Relaxed structures from a DFT study of the N vacancy at the threading screw (c-type) dislocation in AlN (P63mc)

They can include metastable forms and reference structures, such as a clean host or a free molecule. Learned potentials proposed many of the starting structures, and made any amorphous part.

The defect in the dipole's cell (Al336N335, charge -1), relaxed in r2SCAN:
671
Lattice="17.0646 -18.8737 2.4891 20.2065 18.8737 -2.4891 0 0 9.9566" pbc="T T T"
N 26.654 11.67 -1.415
N 17.38 11.692 -1.312
N 15.836 14.385 -1.278
N 20.473 11.689 -1.191
N 23.567 11.685 -1.228
N 18.93 14.402 -1.066
Al 14.234 9.911 -1.014
N 22.03 14.394 -1.03
Al 26.678 9.864 -0.876
Al 15.798 7.237 -0.822
Al 25.119 7.175 -0.754
Al 17.354 9.897 -0.756
Al 15.801 12.577 -0.804
N 20.477 17.099 -0.769
Al 23.57 9.877 -0.688
Al 25.134 12.567 -0.668
Al 17.337 4.512 -0.561
Al 18.898 7.195 -0.648
Al 22.009 7.183 -0.626
Al 20.461 9.883 -0.646
Al 18.915 12.582 -0.6
Al 22.025 12.575 -0.56
Al 20.444 4.498 -0.477
Al 23.563 4.484 -0.539
Al 17.36 15.276 -0.46
Al 20.477 15.27 -0.362
N 4.92 4.511 -0.107
N 31.304 1.873 -0.046
Al 1.819 0.882 0.105
Al 4.913 0.884 0.097
N 7.984 4.629 0.095
Al 14.099 -0.922 0.191
Al 26.462 -0.898 0.206
Al 35.978 0.875 0.163
N 9.337 2.09 0.177
N 32.835 4.508 0.199
N 27.904 -2.035 0.283
Al 7.951 0.932 0.253
Al 32.791 0.901 0.289
N 9.598 7.228 0.399
Al 15.756 -3.584 0.483
Al 25.07 -3.588 0.481
Al 6.461 3.603 0.481
N 11.158 9.919 0.542
N 11.068 -4.514 0.598
N 11.157 4.526 0.586
N 29.7 4.479 0.647
N 29.811 -4.502 0.679
Al 11.063 1.509 0.672
Al 12.661 -3.535 0.819
Al 7.981 6.365 0.804
N 12.708 7.228 0.76
Al 26.6 -6.325 0.873
Al 28.107 -3.782 0.878
Al 29.545 -1.136 0.915
Al 31.298 3.491 0.874
Al 9.451 3.788 0.882
N 28.187 7.179 0.866
N 14.262 9.921 0.888
N 12.866 1.978 1.032
N 26.64 9.867 1.024
N 7.991 -4.495 1.06
N 26.606 4.494 1.113
N 14.273 4.57 1.094
N 15.813 7.225 1.079
N 25.08 7.183 1.142
N 17.37 9.899 1.143
N 15.84 12.591 1.092
Al 11.133 -6.301 1.175
N 9.574 -1.74 1.23
N 28.06 1.758 1.239
Al 11.118 6.326 1.165
N 23.55 9.888 1.212
N 25.107 12.588 1.234
Al 9.575 -9.011 1.313
Al 29.75 -6.27 1.289
N 31.321 -1.797 1.304
N 17.333 4.483 1.339
Al 29.773 6.245 1.257
N 18.898 7.185 1.253
N 21.992 7.18 1.275
Al 12.673 9.023 1.319
N 20.46 9.888 1.254
N 18.932 12.593 1.298
N 22.019 12.592 1.34
N 4.921 -4.485 1.357
N 20.428 4.476 1.424
N 23.525 4.475 1.362
N 17.413 15.292 1.434
Al 9.574 -3.625 1.514
N 6.448 -1.78 1.536
N 25.027 1.773 1.529
Al 28.226 8.959 1.459
Al 14.233 11.716 1.485
N 20.492 15.292 1.536
Al 8.026 -6.313 1.552
N 15.751 1.756 1.573
Al 28.193 3.555 1.564
Al 12.698 3.697 1.556
Al 26.661 6.283 1.628
Al 14.232 6.361 1.575
Al 15.788 9.022 1.628
Al 31.32 -3.593 1.705
N 3.374 -1.776 1.683
N 34.407 -1.755 1.685
N 18.854 1.774 1.656
N 21.953 1.772 1.654
Al 25.112 8.97 1.716
Al 26.665 11.636 1.668
Al 17.329 6.305 1.812
Al 23.553 6.285 1.85
Al 18.899 8.988 1.805
Al 22.009 8.98 1.836
Al 17.361 11.684 1.766
Al 15.823 14.363 1.787
Al 6.485 -3.616 1.923
Al 15.761 3.615 1.91
Al 25.1 3.597 1.929
Al 20.442 6.291 1.907
Al 20.468 11.675 1.886
Al 23.572 11.671 1.85
N 17.273 -0.927 1.977
N 20.374 -0.922 1.956
N 23.432 -0.931 1.962
N 26.358 -0.899 2.046
N 1.813 0.921 2.005
N 4.916 0.93 2.003
Al 18.933 14.364 2.011
Al 22.035 14.366 2.047
Al 3.38 -3.607 2.09
N 14.075 -0.974 2.111
N 7.957 0.944 2.118
N 35.958 0.922 2.059
Al 18.871 3.605 2.065
Al 21.985 3.599 2.07
N 18.851 -3.614 2.242
Al 7.895 -0.884 2.229
Al 10.675 -0.708 2.206
Al 26.598 0.929 2.156
N 32.748 0.947 2.213
Al 14.121 0.952 2.182
N 18.874 -14.379 2.334
N 21.959 -3.617 2.252
Al 4.913 -0.912 2.346
Al 17.297 0.913 2.325
Al 20.407 0.912 2.347
Al 23.512 0.911 2.316
Al 20.511 17.06 2.307
N 15.75 -14.385 2.425
N 20.416 -6.3 2.424
N 15.739 -3.621 2.378
N 25.075 -3.618 2.391
Al 1.822 -0.913 2.394
Al 32.79 -0.919 2.371
Al 35.976 -0.913 2.409
N 10.979 1.01 2.436
N 6.48 3.628 2.388
N 17.314 -11.696 2.51
N 20.426 -11.68 2.481
N 18.867 -8.995 2.511
N 21.975 -8.977 2.543
N 17.308 -6.305 2.48
N 23.532 -6.303 2.515
N 23.522 -11.638 2.6
N 15.762 -9.011 2.624
Al 18.835 -1.783 2.647
N 14.199 -11.687 2.686
N 25.095 -8.985 2.726
N 14.203 -6.348 2.682
N 12.633 -3.686 2.724
N 28.164 -3.74 2.731
Al 27.799 -1.912 2.707
Al 15.722 -1.77 2.716
Al 21.916 -1.783 2.653
Al 3.364 1.782 2.683
N 9.555 3.711 2.741
N 8.028 6.342 2.704
N 26.635 -6.323 2.776
Al 24.928 -1.774 2.758
Al 6.445 1.791 2.778
Al 34.377 1.756 2.809
N 31.24 3.602 2.784
Al 17.32 -15.302 2.881
Al 20.427 -15.295 2.859
N 12.64 -9.006 2.878
Al 20.408 -4.482 2.894
Al 14.203 -15.314 3.037
Al 18.875 -12.602 3.031
N 11.073 -11.694 2.983
Al 17.313 -4.485 2.954
Al 23.509 -4.483 2.97
Al 9.496 1.864 3.044
Al 4.911 4.49 2.968
Al 15.769 -12.611 3.13
Al 21.972 -12.582 3.077
Al 17.328 -9.909 3.137
Al 20.422 -9.888 3.1
Al 18.871 -7.19 3.059
Al 21.965 -7.175 3.083
N 11.086 -6.314 3.075
N 11.158 6.3 3.066
Al 23.512 -9.861 3.216
N 9.536 -9.003 3.211
Al 15.783 -7.217 3.185
N 29.791 -6.241 3.192
Al 14.235 -4.549 3.168
Al 7.979 4.538 3.226
Al 32.85 4.468 3.236
N 29.732 6.278 3.161
N 12.708 9.002 3.22
Al 14.225 -9.909 3.318
Al 25.061 -7.188 3.266
Al 26.589 -4.519 3.256
Al 12.72 -1.966 3.314
Al 31.211 1.807 3.27
Al 12.665 -12.608 3.37
N 9.434 -3.729 3.382
N 28.081 3.683 3.441
N 28.195 8.971 3.36
N 14.263 11.716 3.384
Al 26.635 -9.853 3.469
Al 12.678 -7.22 3.471
N 7.966 -6.338 3.453
N 12.664 3.538 3.453
N 14.244 6.291 3.47
N 26.61 6.31 3.53
Al 9.566 7.218 3.469
N 15.804 8.999 3.527
Al 11.12 -9.92 3.614
Al 28.192 -7.154 3.58
N 31.412 -3.563 3.595
N 25.088 8.982 3.616
Al 11.125 9.927 3.619
N 26.647 11.657 3.569
Al 11.104 -4.53 3.665
Al 11.073 4.519 3.684
Al 29.738 4.479 3.72
N 17.34 6.28 3.711
N 18.908 8.98 3.705
N 22.003 8.979 3.737
N 17.38 11.685 3.664
N 15.862 14.387 3.681
Al 9.572 -7.227 3.834
Al 29.743 -4.433 3.781
N 6.448 -3.579 3.834
N 10.968 -1.364 3.801
Al 29.53 -0.681 3.759
N 29.526 1.122 3.824
N 15.774 3.572 3.801
N 25.055 3.576 3.841
N 20.438 6.276 3.807
N 23.53 6.275 3.752
Al 12.661 7.218 3.849
N 20.475 11.683 3.787
N 23.565 11.688 3.751
Al 28.219 7.176 3.939
N 18.951 14.383 3.912
N 22.041 14.393 3.948
N 3.368 -3.579 3.99
N 26.49 0.86 4.035
N 18.87 3.579 3.963
N 21.966 3.575 3.971
Al 14.224 9.919 3.962
N 7.921 -0.864 4.076
N 14.11 0.871 4.096
Al 14.191 4.504 4.148
Al 26.67 9.858 4.106
Al 7.981 -4.606 4.176
Al 9.297 -2.061 4.204
N 4.909 -0.876 4.245
N 17.288 0.88 4.218
N 20.397 0.881 4.247
N 23.48 0.875 4.219
Al 27.947 1.961 4.158
Al 26.618 4.552 4.215
Al 15.772 7.209 4.155
Al 25.097 7.198 4.225
Al 17.345 9.888 4.221
Al 15.806 12.578 4.164
N 20.527 17.093 4.208
N 1.843 -0.88 4.291
N 33.032 -0.851 4.278
N 36.053 -0.877 4.301
Al 12.443 1.775 4.253
Al 18.884 7.191 4.329
Al 20.456 9.88 4.332
Al 23.563 9.883 4.291
Al 25.134 12.57 4.311
Al 4.924 -4.513 4.435
Al 17.305 4.503 4.414
Al 23.535 4.495 4.441
Al 21.997 7.187 4.354
Al 18.919 12.57 4.379
Al 22.026 12.575 4.419
N 18.864 -1.814 4.546
Al 20.425 4.498 4.501
Al 17.393 15.251 4.518
N 15.788 -1.827 4.611
N 21.958 -1.814 4.553
N 28.146 -1.771 4.629
Al 31.476 -1.795 4.586
N 3.401 1.812 4.583
Al 15.692 1.81 4.592
Al 25.047 1.806 4.644
Al 20.492 15.265 4.615
Al 6.455 -1.812 4.674
N 25.05 -1.808 4.652
Al 34.514 -1.821 4.742
N 6.534 1.815 4.68
Al 18.844 1.812 4.726
Al 21.956 1.81 4.734
N 34.482 1.829 4.701
N 17.317 -15.268 4.781
N 20.434 -15.262 4.76
N 20.423 -4.503 4.794
Al 3.383 -1.814 4.768
N 14.188 -15.274 4.933
N 18.879 -12.582 4.931
N 17.317 -4.514 4.853
N 23.545 -4.501 4.871
N 9.712 1.869 4.902
N 4.947 4.504 4.871
N 15.759 -12.589 5.029
N 21.99 -12.565 4.979
N 17.326 -9.906 5.037
N 20.434 -9.884 5.001
N 18.876 -7.201 4.959
N 21.988 -7.184 4.985
Al 20.411 -0.88 5.038
N 23.545 -9.862 5.116
N 15.782 -7.241 5.084
N 14.26 -4.627 5.064
N 26.686 -4.468 5.149
N 12.911 -2.086 5.147
Al 17.328 -0.88 5.05
Al 23.499 -0.868 5.069
Al 26.633 -0.855 5.071
Al 1.844 0.884 5.081
Al 4.953 0.882 5.086
Al 36.022 0.883 5.126
N 31.525 2.017 5.127
N 8.063 4.529 5.117
N 32.902 4.582 5.132
Al 17.317 -17.098 5.195
N 14.205 -9.901 5.217
N 25.111 -7.179 5.164
Al 14.295 -0.926 5.219
Al 8.144 0.927 5.183
N 12.639 -12.581 5.263
Al 18.873 -3.581 5.322
Al 21.974 -3.578 5.328
Al 32.969 0.918 5.282
Al 18.874 -14.4 5.412
N 26.672 -9.863 5.368
N 12.649 -7.224 5.373
Al 15.781 -3.6 5.444
N 9.611 7.216 5.367
Al 15.76 -14.412 5.501
N 11.091 -9.909 5.515
N 28.239 -7.163 5.476
Al 20.425 -6.278 5.503
Al 25.074 -3.562 5.473
Al 6.486 3.587 5.476
N 11.158 9.912 5.52
Al 17.326 -11.709 5.587
Al 20.425 -11.688 5.558
Al 18.877 -8.992 5.588
Al 21.973 -8.971 5.624
Al 17.331 -6.295 5.554
Al 23.529 -6.269 5.6
N 11.091 -4.52 5.563
Al 11.188 -1.499 5.65
N 11.178 4.521 5.577
N 29.723 4.481 5.621
Al 23.515 -11.657 5.688
Al 15.788 -9.021 5.704
N 9.543 -7.218 5.735
N 29.799 -4.409 5.679
Al 29.82 1.43 5.68
N 12.704 7.215 5.746
Al 14.22 -11.708 5.756
Al 25.082 -8.964 5.805
Al 14.263 -6.362 5.776
Al 26.642 -6.251 5.843
Al 28.178 -3.404 5.809
Al 9.584 3.543 5.803
Al 8.022 6.31 5.775
N 28.188 7.19 5.84
Al 12.796 -3.783 5.854
Al 31.428 3.709 5.884
N 14.261 9.909 5.862
Al 12.675 -9.018 5.956
N 9.386 -1.971 6.016
N 27.998 1.919 6.007
N 14.261 4.502 6.03
N 26.65 9.888 6.006
Al 11.118 -11.711 6.065
Al 11.132 -6.32 6.141
N 7.98 -4.563 6.08
N 26.6 4.533 6.117
N 15.806 7.205 6.051
N 25.079 7.199 6.126
N 17.371 9.885 6.119
N 15.85 12.563 6.063
N 12.676 1.75 6.196
Al 11.115 6.306 6.155
Al 29.775 6.265 6.234
N 18.899 7.182 6.23
N 20.461 9.887 6.233
N 23.552 9.896 6.191
N 25.117 12.599 6.21
Al 9.576 -9.015 6.288
Al 29.733 -6.218 6.25
N 4.924 -4.479 6.335
N 17.334 4.486 6.317
N 23.533 4.466 6.342
N 21.994 7.18 6.255
Al 12.674 9.013 6.297
N 18.933 12.589 6.279
N 22.023 12.596 6.319
N 20.434 4.474 6.402
Al 28.232 8.972 6.439
N 17.406 15.283 6.418
Al 9.555 -3.69 6.538
N 31.515 -1.763 6.497
N 25.092 1.736 6.548
N 15.802 1.785 6.496
Al 12.677 3.632 6.485
Al 14.226 6.317 6.528
Al 14.236 11.699 6.456
N 20.493 15.293 6.514
Al 8.021 -6.355 6.555
N 6.503 -1.75 6.57
N 34.554 -1.799 6.64
N 18.876 1.776 6.628
N 21.978 1.767 6.636
Al 28.175 3.626 6.56
Al 26.659 6.314 6.622
Al 15.785 9.006 6.6
Al 26.687 11.67 6.646
Al 31.357 -3.617 6.679
N 3.404 -1.773 6.669
Al 25.117 8.987 6.697
Al 17.366 11.667 6.745
Al 17.331 6.305 6.789
Al 23.558 6.283 6.829
Al 18.902 8.984 6.784
Al 22.013 8.981 6.815
Al 23.58 11.679 6.828
Al 15.848 14.311 6.782
Al 6.494 -3.611 6.903
N 20.422 -0.923 6.937
Al 15.769 3.619 6.887
Al 25.112 3.587 6.913
Al 20.445 6.29 6.885
Al 20.472 11.676 6.865
N 26.775 -1.009 7.025
N 17.327 -0.927 6.955
N 23.538 -0.932 6.959
N 1.849 0.921 6.983
N 4.965 0.931 6.981
N 36.023 0.919 7.032
Al 18.879 3.606 7.04
Al 18.934 14.366 6.991
Al 22.041 14.371 7.026
N 17.358 -17.061 7.093
Al 3.389 -3.606 7.073
N 14.292 -0.935 7.082
Al 26.744 0.921 7.136
N 8.169 0.98 7.103
Al 21.993 3.596 7.051
N 18.871 -3.614 7.222
N 21.983 -3.617 7.227
Al 8.133 -0.947 7.175
Al 11.566 0.729 7.174
Al 14.351 0.892 7.193
N 32.97 0.912 7.162
N 18.892 -14.377 7.312
Al 4.958 -0.91 7.33
Al 33.084 -0.917 7.346
Al 17.338 0.915 7.299
Al 20.431 0.912 7.327
Al 23.548 0.909 7.306
Al 20.501 17.059 7.29
N 15.777 -14.371 7.402
N 20.427 -6.3 7.403
N 15.764 -3.623 7.35
N 25.103 -3.623 7.365
N 11.276 -0.988 7.405
Al 1.857 -0.912 7.376
Al 36.055 -0.916 7.394
Al 30.385 -0.656 7.382
N 29.942 1.023 7.441
N 6.503 3.624 7.372
N 17.326 -11.69 7.488
N 20.439 -11.683 7.46
N 18.876 -8.995 7.489
N 21.987 -8.983 7.523
N 17.319 -6.307 7.456
N 23.543 -6.296 7.499
N 23.549 -11.666 7.584
N 15.77 -9.002 7.604
Al 18.875 -1.782 7.629
Al 21.977 -1.783 7.627
N 14.218 -11.663 7.657
N 25.105 -8.984 7.701
N 14.219 -6.333 7.676
N 26.664 -6.308 7.731
N 12.691 -3.699 7.712
Al 15.799 -1.786 7.738
Al 25.12 -1.766 7.675
Al 3.395 1.783 7.658
Al 6.519 1.773 7.713
N 9.612 3.694 7.708
N 31.338 3.699 7.746
N 8.041 6.35 7.667
Al 20.445 -15.294 7.836
N 28.242 -3.605 7.761
Al 34.472 1.775 7.816
Al 17.339 -15.296 7.858
N 12.644 -8.996 7.856
Al 17.33 -4.489 7.928
Al 20.426 -4.48 7.872
Al 4.924 4.483 7.95
Al 14.237 -15.289 8.002
Al 18.885 -12.599 8.009
N 11.084 -11.684 7.969
Al 18.88 -7.19 8.037
N 11.09 -6.288 8.042
Al 23.532 -4.471 7.955
Al 12.75 -1.853 8.011
Al 15.782 -12.599 8.105
Al 21.985 -12.589 8.058
Al 17.334 -9.904 8.117
Al 20.43 -9.89 8.079
Al 21.977 -7.177 8.062
Al 31.416 1.867 8.09
N 11.163 6.32 8.056
N 29.734 6.259 8.133
Al 23.528 -9.874 8.191
N 9.54 -8.984 8.19
Al 15.794 -7.211 8.171
Al 25.081 -7.178 8.23
N 29.785 -6.266 8.154
Al 14.265 -4.531 8.195
Al 26.634 -4.494 8.178
Al 8.008 4.551 8.155
N 12.715 9.007 8.197
Al 14.235 -9.892 8.297
Al 9.523 1.971 8.299
Al 32.906 4.505 8.264
N 28.198 8.964 8.338
Al 12.7 -12.562 8.351
Al 26.637 -9.865 8.444
Al 12.681 -7.208 8.444
N 9.585 -3.525 8.436
Al 28.177 -1.894 8.39
N 12.817 3.738 8.355
N 14.286 6.345 8.43
N 14.275 11.695 8.359
N 8.005 -6.28 8.45
N 31.443 -3.685 8.545
N 28.185 3.503 8.463
N 26.642 6.264 8.517
Al 9.568 7.219 8.452
N 15.82 9.011 8.502
Al 11.123 -9.906 8.595
Al 28.191 -7.163 8.559
Al 11.145 4.533 8.643
N 25.1 8.972 8.595
Al 11.125 9.912 8.598
Al 11.175 -4.509 8.661
Al 29.797 4.456 8.714
N 17.355 6.288 8.692
N 23.545 6.265 8.728
N 18.914 8.983 8.684
N 22.008 8.977 8.715
Al 9.588 -7.207 8.825
Al 29.781 -4.487 8.75
N 6.476 -3.565 8.794
N 11.279 1.379 8.775
N 15.807 3.585 8.798
N 25.088 3.553 8.807
N 20.449 6.276 8.785
Al 12.679 7.229 8.816
N 18.893 3.578 8.94
N 21.987 3.572 8.949
Al 28.231 7.165 8.926
N 3.381 -3.577 8.971
N 29.875 -1.263 8.956
N 26.665 0.802 9.045
N 14.329 0.873 9.04
Al 8.061 -4.496 9.134
N 8.141 -0.863 9.09
Al 14.273 4.609 9.147
Al 9.809 -1.768 9.249
N 4.959 -0.876 9.222
N 32.965 -0.902 9.206
N 17.346 0.88 9.198
N 20.428 0.88 9.225
N 23.529 0.87 9.197
Al 12.953 2.068 9.176
Al 26.681 4.473 9.187
N 1.846 -0.884 9.274
N 36.024 -0.888 9.291
Al 4.951 -4.501 9.411
Al 31.504 -1.995 9.417
Al 28.251 1.784 9.377
N 18.835 -1.813 9.528
N 21.933 -1.821 9.52
Al 6.559 -1.805 9.588
N 15.707 -1.811 9.639
N 25.005 -1.843 9.564
N 3.369 1.811 9.557
N 6.453 1.83 9.609
Al 15.801 1.816 9.633
Al 25.13 1.793 9.594
N 20.45 -15.261 9.736
Al 3.408 -1.811 9.739
Al 34.469 -1.819 9.747
Al 18.883 1.813 9.712
Al 21.991 1.806 9.712
N 34.408 1.792 9.717
N 17.336 -15.264 9.76
N 17.292 -4.505 9.831
N 20.41 -4.502 9.773
N 14.221 -15.262 9.909
N 18.883 -12.578 9.909
N 18.865 -7.195 9.938
N 23.527 -4.508 9.855
N 12.527 -1.861 9.87
N 15.768 -12.578 10.006
N 21.994 -12.572 9.958
N 17.32 -9.894 10.017
N 20.43 -9.884 9.979
N 21.977 -7.189 9.961
Al 17.289 -0.878 10.039
Al 20.394 -0.883 10.013
Al 23.475 -0.888 10.017
N 23.537 -9.872 10.089
N 15.758 -7.207 10.068
N 25.087 -7.215 10.131
N 26.609 -4.603 10.074
N 14.179 -4.524 10.086
Al 17.355 -17.093 10.175
N 12.665 -12.559 10.25
N 14.206 -9.886 10.196
N 26.668 -9.868 10.347
N 12.634 -7.211 10.342
Al 18.858 -3.58 10.299
Al 21.961 -3.58 10.307
Al 18.887 -14.396 10.39
Al 15.782 -14.399 10.479
Al 20.428 -11.689 10.537
N 11.089 -9.906 10.493
N 28.23 -7.182 10.465
Al 17.32 -6.285 10.537
Al 20.417 -6.278 10.48
Al 17.33 -11.699 10.566
Al 18.874 -8.988 10.567
Al 21.969 -8.974 10.599
Al 23.519 -6.28 10.57
Al 14.235 -11.689 10.744
Al 23.518 -11.663 10.657
Al 15.78 -8.998 10.683
N 9.545 -7.209 10.722
Al 14.222 -6.306 10.748
Al 25.07 -8.985 10.781
Al 12.673 -9.005 10.934
Al 11.12 -11.711 11.041
N 17.325 -17.07 12.076
